Relaxed crystal structures

CaHg3Te4 (P-43m), relaxed in r2SCAN+rVV10:
{"group": "P-43m", "cell": {"a": 6.663}, "sites": [["Ca", "1a", 0, 0, 0], ["Hg", "3c", 0, 0.5, 0.5], ["Te", "4e", 0.2612, 0.2612, 0.2612]]}
